Relaxed structures from a DFT study of these cases:
- the reaction In* + 3 F* → In vacancy + InF3(g) at a top In atom (originally bonded to 3 O and 3 F) on fluorinated bixbyite In2O3(111), with 3.4 F per nm²
- the reaction In* + 3 F* + CO(g) → In vacancy + InF3(CO)(g) at a top In atom (originally bonded to 3 O and 3 F) on fluorinated bixbyite In2O3(111), with 3.4 F per nm²

They can include metastable forms and reference structures, such as a clean host or a free molecule. Learned potentials proposed many of the starting structures, and made any amorphous part.

A slab (1 C, 12 F, 48 In and 67 O atoms), relaxed in r2SCAN+rVV10 with the first 43 atoms held:
128
Lattice="14.3236 0 0 -7.1618 12.4046 0 0 0 27.5" pbc="T T F"
F 4.151 0.143 6.001
F 12.12 3.526 6
F 5.206 8.733 6
F -0.077 6.39 6.285
F 1.662 9.144 6.285
F -1.592 9.274 6.285
O 3.451 6.006 6.653
O -3.689 6.41 6.653
O 0.23 12.391 6.653
O 8.844 3.03 6.839
O 5.36 3.228 6.839
O 7.274 6.145 6.839
O 10.521 0.148 6.889
O 2.026 3.216 6.889
O 8.93 9.039 6.889
In -1.907 5.341 7.19
In 3.485 8.084 7.189
In -1.586 11.382 7.19
In 3.672 1.929 7.34
In 7.034 1.99 7.258
In 10.812 2.217 7.339
In 9.079 5.097 7.258
In 5.366 5.315 7.258
In 6.993 8.256 7.339
In -0.003 8.269 7.433
In 1.715 5.209 7.535
In -3.512 8.311 7.535
In 1.789 11.287 7.535
In 0.351 2.24 7.654
In -5.401 10.977 7.653
In 5.042 11.591 7.654
O 1.878 0.639 7.798
O 12.827 1.309 7.797
O 6.772 10.455 7.797
O -0.246 4.362 8.107
O 3.502 10.012 8.106
O -3.265 10.432 8.107
O 5.278 0.785 8.201
O 11.001 4.179 8.202
O 5.2 7.438 8.201
O -1.668 7.31 8.318
O 1.661 7.307 8.317
O -0.001 10.191 8.318
O 7.344 2.253 9.337
O 5.501 4.97 9.336
O 8.741 5.237 9.338
O 10.583 1.86 9.543
O 3.65 2.502 9.494
O 7.399 8.186 9.55
O 1.957 4.897 9.725
O -3.88 8.33 9.727
O 1.915 11.653 9.695
O 0.347 2.211 9.829
O 4.984 11.629 9.786
O -5.512 10.706 9.909
In 5.513 1.323 10.215
In 12.587 1.323 10.168
In 10.524 4.048 10.217
In 5.576 7.026 10.213
In 6.612 10.049 10.175
C -5.869 11.936 10.207
In -0.03 4.21 10.325
In 3.47 10.316 10.337
In -3.385 10.397 10.334
In 2.243 1.389 10.42
In 7.205 4.149 10.392
O 7.244 12.077 10.449
In 8.806 1.212 10.482
In 3.881 4.322 10.525
In 1.788 6.924 10.481
In 8.921 7.012 10.478
In -2.064 7.395 10.478
In 0.274 10.51 10.488
O -0.292 6.283 10.815
O 1.846 9.014 10.828
O -1.542 9.512 10.835
O 3.993 0.056 11.011
O -1.92 3.387 10.969
O 5.052 8.952 11.004
O 10.851 5.939 11.137
O 6.908 0.056 11.171
O 3.77 6.43 11.172
O 5.632 3.082 11.415
O 8.916 3.328 11.396
O 7.017 6.036 11.411
O 12.652 0.949 12.315
O 7.117 10.392 12.391
O 9.155 0.837 12.48
O 1.71 1.077 12.492
O 3.309 4.059 12.499
O 9.044 7.492 12.48
O -3.859 10.26 12.513
O 0.268 3.957 12.577
O 3.613 10.634 12.57
O 1.497 6.96 12.857
O -1.867 7.635 12.854
O 0.382 10.21 12.88
In -0.354 6.037 13.01
In 2.103 9.074 13.028
In -1.754 9.689 13.046
In -1.687 3.055 13.134
In 5.348 9.364 13.2
In -3.608 12.383 13.185
In 7.158 12.389 13.159
In 10.652 6.352 13.34
In 7.364 0.01 13.363
In 3.503 6.04 13.374
In 10.86 0.176 13.472
In 8.993 2.956 13.481
In 5.275 3.163 13.501
In 7.289 6.271 13.493
In 8.742 9.301 13.455
In 1.9 2.963 13.593
O -2.03 5.062 13.773
O 3.773 8.11 13.832
O -1.745 11.621 13.825
O 7.091 2.115 13.899
O 8.975 5.054 13.892
O 5.463 5.232 13.899
O 10.908 2.254 14.038
O 3.724 1.876 14.112
O 6.931 8.26 14.074
F -5.546 11.415 14.325
F -0.013 1.896 14.37
F 5.492 11.524 14.366
F -4.108 8.191 14.641
F 2.218 4.773 14.737
F 1.962 11.939 14.681

A molecule (1 C, 3 F, 1 In and 1 O atoms), relaxed in r2SCAN+rVV10:
6
pbc="F F F"
In 0.185 0.72 -0.587
F -1.517 0.6 -1.5
F 0.417 2.02 0.829
F 1.741 -0.133 -1.361
C -0.304 -1.177 0.965
O -0.522 -2.03 1.653
